Relaxed structures from a DFT study of these cases:
- off-center N on Si's site in MoSi2 (I4/mmm)
- interstitial N in MoSi2 (I4/mmm)
- off-center N on Mo's site in MoSi2 (I4/mmm)

They can include metastable forms and reference structures, such as a clean host or a free molecule. Learned potentials proposed many of the starting structures, and made any amorphous part.

A periodic cell (Mo75NSi149), relaxed in r2SCAN:
225
Lattice="-16.0086 0 0 0 16.0086 0 -8.0043 8.0043 -11.7282" pbc="T T T"
Mo -11.201 11.192 -11.725
Mo -8.009 11.192 -11.725
Mo -11.201 17.623 -11.725
Mo -8.009 17.623 -11.725
Mo -20.825 20.816 -11.725
Mo -14.394 20.816 -11.725
Mo -11.188 20.829 -11.723
Mo -8.022 20.829 -11.723
Mo -20.825 24.008 -11.725
Mo -14.394 24.008 -11.725
Mo -11.188 23.995 -11.723
Mo -8.022 23.995 -11.723
Si -22.422 9.595 -10.436
Si -19.214 9.603 -10.442
Si -16.005 9.603 -10.442
Si -12.796 9.595 -10.436
Si -9.605 9.608 -10.424
Si -22.414 12.803 -10.442
Si -19.213 12.804 -10.446
Si -16.006 12.804 -10.446
Si -12.805 12.803 -10.442
Si -9.605 12.804 -10.44
Si -22.414 16.012 -10.442
Si -19.213 16.011 -10.446
Si -16.006 16.011 -10.446
Si -12.805 16.012 -10.442
Si -9.605 16.012 -10.44
Si -22.422 19.221 -10.436
Si -19.214 19.213 -10.442
Si -16.005 19.213 -10.442
Si -12.796 19.221 -10.436
Si -9.605 19.207 -10.424
Si -22.409 22.412 -10.424
Si -19.214 22.412 -10.44
Si -16.005 22.412 -10.44
Si -12.81 22.412 -10.424
Si -9.605 22.412 -10.24
Si -20.812 8.005 -9.104
Si -17.609 8.004 -9.108
Si -14.407 8.005 -9.104
Si -11.219 8.017 -9.095
Si -7.991 8.017 -9.095
Si -20.813 11.205 -9.111
Si -17.609 11.205 -9.112
Si -14.406 11.205 -9.111
Si -11.206 11.205 -9.104
Si -8.004 11.205 -9.104
Si -20.812 14.408 -9.112
Si -17.609 14.408 -9.113
Si -14.407 14.408 -9.112
Si -11.206 14.408 -9.108
Si -8.004 14.408 -9.108
Si -20.813 17.611 -9.111
Si -17.609 17.611 -9.112
Si -14.406 17.611 -9.111
Si -11.206 17.61 -9.104
Si -8.004 17.61 -9.104
Si -20.812 20.811 -9.104
Si -17.609 20.811 -9.108
Si -14.407 20.811 -9.104
Si -11.219 20.798 -9.095
Si -7.991 20.798 -9.095
Mo -19.211 6.403 -7.819
Mo -16.007 6.403 -7.819
Mo -12.804 6.403 -7.808
Mo -9.605 6.403 -7.781
Mo -6.406 6.403 -7.808
Mo -19.211 9.602 -7.823
Mo -16.007 9.602 -7.823
Mo -12.81 9.608 -7.812
Mo -9.605 9.602 -7.808
Mo -6.401 9.608 -7.812
Mo -19.215 12.802 -7.835
Mo -16.004 12.802 -7.835
Mo -12.804 12.806 -7.823
Mo -9.605 12.806 -7.819
Mo -6.406 12.806 -7.823
Mo -19.215 16.013 -7.835
Mo -16.004 16.013 -7.835
Mo -12.804 16.01 -7.823
Mo -9.605 16.01 -7.819
Mo -6.406 16.01 -7.823
Mo -19.211 19.213 -7.823
Mo -16.007 19.213 -7.823
Mo -12.81 19.208 -7.812
Mo -9.605 19.213 -7.808
Mo -6.401 19.208 -7.812
Si -17.609 4.801 -6.531
Si -14.411 4.8 -6.526
Si -11.214 4.795 -6.515
Si -7.997 4.795 -6.515
Si -4.8 4.8 -6.526
Si -17.609 8.006 -6.531
Si -14.411 8.007 -6.526
Si -11.214 8.012 -6.515
Si -7.997 8.012 -6.515
Si -4.8 8.007 -6.526
Si -17.609 11.21 -6.537
Si -14.412 11.21 -6.531
Si -11.209 11.209 -6.526
Si -8.002 11.209 -6.526
Si -4.798 11.21 -6.531
Si -17.609 14.408 -6.54
Si -14.412 14.408 -6.537
Si -11.208 14.408 -6.531
Si -8.003 14.408 -6.531
Si -4.798 14.408 -6.537
Si -17.609 17.605 -6.537
Si -14.412 17.605 -6.531
Si -11.209 17.607 -6.526
Si -8.002 17.607 -6.526
Si -4.798 17.605 -6.531
Si -19.208 6.403 -5.196
Si -16.011 6.403 -5.196
Si -12.811 6.403 -5.189
Si -9.605 6.403 -5.177
Si -6.399 6.403 -5.189
Si -19.207 9.61 -5.199
Si -16.012 9.61 -5.199
Si -12.817 9.616 -5.19
Si -9.605 9.61 -5.189
Si -6.393 9.616 -5.19
Si -19.211 12.807 -5.206
Si -16.008 12.807 -5.206
Si -12.812 12.811 -5.199
Si -9.605 12.809 -5.196
Si -6.398 12.811 -5.199
Si -19.211 16.009 -5.206
Si -16.008 16.009 -5.206
Si -12.812 16.005 -5.199
Si -9.605 16.006 -5.196
Si -6.398 16.005 -5.199
Si -19.207 19.205 -5.199
Si -16.012 19.205 -5.199
Si -12.817 19.2 -5.19
Si -9.605 19.206 -5.189
Si -6.393 19.2 -5.19
Mo -17.609 14.408 -4.007
Mo -17.609 4.805 -3.909
Mo -14.412 4.8 -3.907
Mo -11.209 4.8 -3.903
Mo -8.001 4.8 -3.903
Mo -4.798 4.8 -3.907
Mo -17.609 8.002 -3.909
Mo -14.412 8.007 -3.907
Mo -11.209 8.007 -3.903
Mo -8.001 8.007 -3.903
Mo -4.798 8.007 -3.907
Mo -17.609 11.192 -3.929
Mo -14.416 11.214 -3.908
Mo -11.208 11.21 -3.907
Mo -8.002 11.21 -3.907
Mo -4.794 11.214 -3.908
Mo -14.394 14.408 -3.929
Mo -11.204 14.408 -3.909
Mo -8.006 14.408 -3.909
Mo -4.816 14.408 -3.929
Mo -17.609 17.623 -3.929
Mo -14.416 17.601 -3.908
Mo -11.208 17.605 -3.907
Mo -8.002 17.605 -3.907
Mo -4.794 17.601 -3.908
Si -16.015 3.186 -2.623
Si -12.816 3.192 -2.618
Si -9.605 3.196 -2.618
Si -6.394 3.192 -2.618
Si -3.196 3.186 -2.623
Si -16.012 6.403 -2.62
Si -12.812 6.403 -2.618
Si -9.605 6.403 -2.614
Si -6.398 6.403 -2.618
Si -3.199 6.403 -2.62
Si -16.015 9.621 -2.623
Si -12.816 9.615 -2.618
Si -9.605 9.611 -2.618
Si -6.394 9.615 -2.618
Si -3.196 9.621 -2.623
Si -12.823 12.813 -2.623
Si -9.605 12.81 -2.62
Si -6.387 12.813 -2.623
Si -16.1 12.898 -2.607
Si -3.11 12.898 -2.607
Si -16.1 15.917 -2.607
Si -3.11 15.917 -2.607
Si -12.823 16.003 -2.623
Si -9.605 16.006 -2.62
Si -6.387 16.003 -2.623
Si -14.436 1.573 -1.294
Si -11.213 1.595 -1.289
Si -7.998 1.595 -1.289
Si -4.774 1.573 -1.294
Si -1.601 1.585 -1.316
Si -14.413 4.796 -1.289
Si -11.21 4.799 -1.287
Si -8 4.799 -1.287
Si -4.797 4.796 -1.289
Si -1.601 4.798 -1.291
Si -14.413 8.011 -1.289
Si -11.21 8.008 -1.287
Si -8 8.008 -1.287
Si -4.797 8.011 -1.289
Si -1.601 8.009 -1.291
Si -14.436 11.234 -1.294
Si -11.213 11.212 -1.289
Si -7.998 11.212 -1.289
Si -4.774 11.234 -1.294
Si -1.601 11.222 -1.316
Si -14.424 14.408 -1.316
Si -11.211 14.408 -1.291
Si -7.999 14.408 -1.291
Si -4.786 14.408 -1.316
N -1.601 14.408 -0.257
Mo -12.814 3.194 -0.003
Mo -9.605 3.196 -0.003
Mo -6.396 3.194 -0.003
Mo -12.812 6.403 -0.003
Mo -9.605 6.403 -0.004
Mo -6.398 6.403 -0.003
Mo -3.199 6.403 0
Mo -0.003 6.403 0
Mo -12.814 9.612 -0.003
Mo -9.605 9.61 -0.003
Mo -6.396 9.612 -0.003
Mo -9.605 12.81 0
Mo -9.605 16.006 0
